Relaxed structures from a DFT study of these cases:
- Hf (P63/mmc)
- pseudomorphic Hf on Mo(100)

They can include metastable forms and reference structures, such as a clean host or a free molecule. Learned potentials proposed many of the starting structures, and made any amorphous part.

Whole layers (HfMo10, net moment 0.9 μB), relaxed in r2SCAN+rVV10 with the first 2 atoms held:
11
Lattice="3.1433 0 0 0 3.1433 0 0 0 36.1" pbc="T T F"
Mo 0 0 2
Mo 1.572 1.572 3.572
Mo 0 0 5.138
Mo 1.572 1.572 6.691
Mo 0 0 8.291
Mo 1.572 1.572 9.837
Mo 0 0 11.443
Mo 1.572 1.572 12.961
Mo 0 0 14.602
Mo 1.572 1.572 16.123
Hf 0 0 17.803

Whole layers (HfMo10), relaxed in PBEsol with the first 2 atoms held:
11
Lattice="3.1296 0 0 0 3.1296 0 0 0 35.9426" pbc="T T F"
Mo 0 0 1.991
Mo 1.565 1.565 3.556
Mo 0 0 5.113
Mo 1.565 1.565 6.66
Mo 0 0 8.25
Mo 1.565 1.565 9.791
Mo 0 0 11.387
Mo 1.565 1.565 12.898
Mo 0 0 14.535
Mo 1.565 1.565 16.05
Hf 0 0 17.72

Whole layers (HfMo10), relaxed in rev-vdW-DF2 with the first 2 atoms held:
11
Lattice="3.1486 0 0 0 3.1486 0 0 0 36.161" pbc="T T F"
Mo 0 0 2.003
Mo 1.574 1.574 3.578
Mo 0 0 5.147
Mo 1.574 1.574 6.702
Mo 0 0 8.303
Mo 1.574 1.574 9.851
Mo 0 0 11.459
Mo 1.574 1.574 12.977
Mo 0 0 14.625
Mo 1.574 1.574 16.15
Hf 0 0 17.832

Whole layers (HfMo10, net moment 0.1 μB), relaxed in RPBE with the first 2 atoms held:
11
Lattice="3.1749 0 0 0 3.1749 0 0 0 36.4628" pbc="T T F"
Mo 0 0 2.02
Mo 1.587 1.587 3.608
Mo 0 0 5.191
Mo 1.587 1.587 6.758
Mo 0 0 8.372
Mo 1.587 1.587 9.933
Mo 0 0 11.556
Mo 1.587 1.587 13.087
Mo 0 0 14.747
Mo 1.587 1.587 16.284
Hf 0 0 17.987

Whole layers (Hf2Mo10, net moment 1.5 μB), relaxed in r2SCAN+rVV10 with the first 2 atoms held:
12
Lattice="3.1433 0 0 0 3.1433 0 0 0 36.1" pbc="T T F"
Mo 0 0 2
Mo 1.572 1.572 3.572
Mo 0.001 0.001 5.137
Mo 1.572 1.572 6.696
Mo 0 0 8.291
Mo 1.571 1.571 9.835
Mo 3.141 3.141 11.442
Mo 1.569 1.569 12.973
Mo 3.14 3.14 14.604
Mo 1.568 1.568 16.089
Hf 3.14 3.14 17.928
Hf 1.569 1.569 19.969

Whole layers (Hf2Mo10, net moment 0.5 μB), relaxed in PBEsol with the first 2 atoms held:
12
Lattice="3.1296 0 0 0 3.1296 0 0 0 35.9426" pbc="T T F"
Mo 0 0 1.991
Mo 1.565 1.565 3.556
Mo 0 0 5.11
Mo 1.565 1.565 6.664
Mo 0 0 8.248
Mo 1.565 1.565 9.786
Mo 0 0 11.384
Mo 1.565 1.565 12.911
Mo 0 0 14.528
Mo 1.565 1.565 16.016
Hf 0 0 17.835
Hf 1.565 1.565 19.845

Whole layers (Hf2Mo10, net moment 0.4 μB), relaxed in rev-vdW-DF2 with the first 2 atoms held:
12
Lattice="3.1486 0 0 0 3.1486 0 0 0 36.161" pbc="T T F"
Mo 0 0 2.003
Mo 1.574 1.574 3.578
Mo 0 0 5.145
Mo 1.574 1.574 6.705
Mo 0 0 8.302
Mo 1.574 1.574 9.846
Mo 3.148 3.148 11.457
Mo 1.574 1.574 12.991
Mo 3.148 3.148 14.619
Mo 1.574 1.574 16.115
Hf 3.148 3.148 17.95
Hf 1.574 1.574 19.973

Whole layers (Hf2Mo10, net moment 0.6 μB), relaxed in RPBE with the first 2 atoms held:
12
Lattice="3.1749 0 0 0 3.1749 0 0 0 36.4628" pbc="T T F"
Mo 0 0 2.02
Mo 1.587 1.587 3.608
Mo 0 0 5.189
Mo 1.587 1.587 6.762
Mo 0 0 8.37
Mo 1.587 1.587 9.928
Mo 0 0 11.552
Mo 1.587 1.587 13.098
Mo 0 0 14.744
Mo 1.587 1.587 16.244
Hf 0 0 18.121
Hf 1.587 1.587 20.196

Whole layers (Hf3Mo10, net moment 1.7 μB), relaxed in r2SCAN+rVV10 with the first 2 atoms held:
13
Lattice="3.1433 0 0 0 3.1433 0 0 0 36.1" pbc="T T F"
Mo 0 0 2
Mo 1.572 1.572 3.572
Mo 3.143 3.143 5.137
Mo 1.571 1.571 6.696
Mo 3.142 3.142 8.293
Mo 1.569 1.569 9.835
Mo 3.14 3.14 11.447
Mo 1.568 1.568 12.971
Mo 3.14 3.14 14.606
Mo 1.568 1.568 16.093
Hf 3.139 3.139 17.895
Hf 1.567 1.567 20.116
Hf 3.139 3.139 22.18

Whole layers (Hf3Mo10, net moment 0.5 μB), relaxed in PBEsol with the first 2 atoms held:
13
Lattice="3.1296 0 0 0 3.1296 0 0 0 35.9426" pbc="T T F"
Mo 0 0 1.991
Mo 1.565 1.565 3.556
Mo 0 0 5.111
Mo 1.565 1.565 6.664
Mo 0 0 8.251
Mo 1.565 1.565 9.788
Mo 0 0 11.39
Mo 1.565 1.565 12.91
Mo 0 0 14.536
Mo 1.565 1.565 16.02
Hf 0 0 17.815
Hf 1.565 1.565 20.008
Hf 0 0 22.033

Whole layers (Hf3Mo10, net moment 0.5 μB), relaxed in rev-vdW-DF2 with the first 2 atoms held:
13
Lattice="3.1486 0 0 0 3.1486 0 0 0 36.161" pbc="T T F"
Mo 0 0 2.003
Mo 1.574 1.574 3.578
Mo 0 0 5.146
Mo 1.574 1.574 6.706
Mo 0 0 8.305
Mo 1.574 1.574 9.848
Mo 0 0 11.463
Mo 1.574 1.574 12.989
Mo 0 0 14.627
Mo 1.574 1.574 16.119
Hf 0 0 17.926
Hf 1.574 1.574 20.137
Hf 0 0 22.175

Whole layers (Hf3Mo10, net moment 0.6 μB), relaxed in RPBE with the first 2 atoms held:
13
Lattice="3.1749 0 0 0 3.1749 0 0 0 36.4628" pbc="T T F"
Mo 0 0 2.02
Mo 1.587 1.587 3.608
Mo 0 0 5.19
Mo 1.587 1.587 6.762
Mo 0 0 8.373
Mo 1.587 1.587 9.93
Mo 0 0 11.559
Mo 1.588 1.588 13.097
Mo 0 0 14.749
Mo 1.588 1.588 16.251
Hf 0 0 18.091
Hf 1.588 1.588 20.383
Hf 0 0 22.472

Whole layers (HfMo10, net moment 0.8 μB), relaxed in r2SCAN+rVV10 with the first 2 atoms held:
11
Lattice="3.1433 0 0 0 3.1433 0 0 0 36.1" pbc="T T F"
Mo 0 0 2
Mo 1.572 1.572 3.572
Mo 0 0 5.117
Mo 1.572 1.572 6.707
Mo 0 0 8.267
Mo 1.572 1.572 9.857
Mo 0 0 11.403
Mo 1.572 1.572 13.019
Mo 0 0 14.522
Hf 1.572 1.572 16.309
Mo 0.001 0.001 18.001

Whole layers (HfMo10, net moment 1.1 μB), relaxed in PBEsol with the first 2 atoms held:
11
Lattice="3.1296 0 0 0 3.1296 0 0 0 35.9426" pbc="T T F"
Mo 0 0 1.991
Mo 1.565 1.565 3.556
Mo 0 0 5.095
Mo 1.565 1.565 6.674
Mo 0 0 8.229
Mo 1.565 1.565 9.806
Mo 0 0 11.351
Mo 1.565 1.565 12.95
Mo 0 0 14.46
Hf 1.565 1.565 16.221
Mo 0 0 17.899

Whole layers (HfMo10, net moment 1.1 μB), relaxed in rev-vdW-DF2 with the first 2 atoms held:
11
Lattice="3.1486 0 0 0 3.1486 0 0 0 36.161" pbc="T T F"
Mo 0 0 2.003
Mo 1.574 1.574 3.578
Mo 0 0 5.128
Mo 1.574 1.574 6.717
Mo 0 0 8.279
Mo 1.574 1.574 9.867
Mo 0 0 11.421
Mo 1.574 1.574 13.031
Mo 0 0 14.549
Hf 1.574 1.574 16.325
Mo 0 0 18.023

Whole layers (HfMo10, net moment 1.3 μB), relaxed in RPBE with the first 2 atoms held:
11
Lattice="3.1749 0 0 0 3.1749 0 0 0 36.4628" pbc="T T F"
Mo 0 0 2.02
Mo 1.587 1.587 3.608
Mo 0 0 5.171
Mo 1.588 1.588 6.773
Mo 0 0 8.348
Mo 1.588 1.588 9.951
Mo 0 0 11.514
Mo 1.588 1.588 13.144
Mo 0.001 0.001 14.664
Hf 1.588 1.588 16.481
Mo 0.001 0.001 18.212
